Relaxed surfaces of Co2TiSi (Fm-3m)

Miller indices refer to the conventional cell with roughly a = 5.7 Å. A slab's termination, or an adsorbate's site, needn't be the most stable one. Unless it was free, the lattice is the bulk crystal's, which may come from another functional.

A (111) slab with Si beyond the crystal's formula (Co6Si4Ti3, net moment 4 μB), relaxed in r2SCAN:
13
Lattice="4.0404 0 0 -2.0202 3.4991 0 0 0 24.5969" pbc="T T F"
Si 0 2.333 7.59
Co 2.02 1.166 8.285
Ti 0 0 8.858
Co 0 2.333 9.891
Si 2.02 1.166 10.652
Co 0 0 11.461
Ti 0 2.333 12.298
Co 2.02 1.166 13.136
Si 0 0 13.945
Co 0 2.333 14.706
Ti 2.02 1.166 15.739
Co 0 0 16.312
Si 0 2.333 17.007

A (111) slab with Co6Si6 beyond the crystal's formula (Co14Si10Ti4, net moment 12 μB), relaxed in r2SCAN:
28
Lattice="4.0404 0 0 0 6.9982 0 0 0 26.2464" pbc="T T F"
Co 2.02 5.774 7.789
Si 0 6.984 8.241
Si 2.02 3.512 8.271
Co 2.02 1.24 9.032
Co 0 4.694 9.072
Si 0 2.343 9.799
Si 2.02 5.83 9.976
Co 0 0.006 10.615
Co 2.02 3.494 10.626
Ti 2.02 1.178 11.44
Ti 0 4.656 11.476
Co 0 2.327 12.273
Co 2.02 5.838 12.323
Si 0 0 13.123
Si 2.02 3.499 13.123
Co 2.02 1.161 13.924
Co 0 4.671 13.973
Ti 0 2.343 14.77
Ti 2.02 5.821 14.807
Co 2.02 3.504 15.62
Co 0 6.992 15.632
Si 2.02 1.168 16.27
Si 0 4.655 16.447
Co 0 2.304 17.174
Co 2.02 5.758 17.214
Si 0 0.014 18.006
Si 2.02 3.486 17.975
Co 2.02 1.224 18.457

A (111) slab with Co6Ti4 beyond the crystal's formula (Co14Si4Ti8, net moment 11.5 μB), relaxed in r2SCAN:
26
Lattice="4.0404 0 0 0 6.9982 0 0 0 26.2464" pbc="T T F"
Ti 0 0.061 8.243
Ti 2.02 3.505 8.303
Co 0 2.269 9.135
Co 2.02 5.903 9.08
Co 0 4.668 9.621
Si 2.02 1.18 9.762
Co 0 0.018 10.624
Co 2.02 3.487 10.63
Ti 0 2.338 11.498
Ti 2.02 5.826 11.455
Co 2.02 1.162 12.303
Co 0 4.672 12.281
Si 0 0 13.123
Si 2.02 3.499 13.123
Co 2.02 5.836 13.943
Co 0 2.326 13.965
Ti 0 4.66 14.748
Ti 2.02 1.172 14.791
Co 2.02 3.511 15.616
Co 0 6.98 15.622
Si 2.02 5.818 16.484
Co 0 2.33 16.625
Co 0 4.729 17.111
Co 2.02 1.096 17.166
Ti 2.02 3.493 17.944
Ti 0 6.938 18.004

A (111) slab with Co2Ti3 beyond the crystal's formula (Co6Si2Ti5, net moment 4 μB), relaxed in r2SCAN:
13
Lattice="4.0404 0 0 -2.0202 3.4991 0 0 0 24.5969" pbc="T T F"
Ti 0 2.333 7.269
Co 2.02 1.166 8.241
Ti 0 0 8.972
Co 0 2.333 9.784
Si 2.02 1.166 10.665
Co 0 0 11.47
Ti 0 2.333 12.298
Co 2.02 1.166 13.127
Si 0 0 13.932
Co 0 2.333 14.813
Ti 2.02 1.166 15.625
Co 0 0 16.356
Ti 0 2.333 17.328
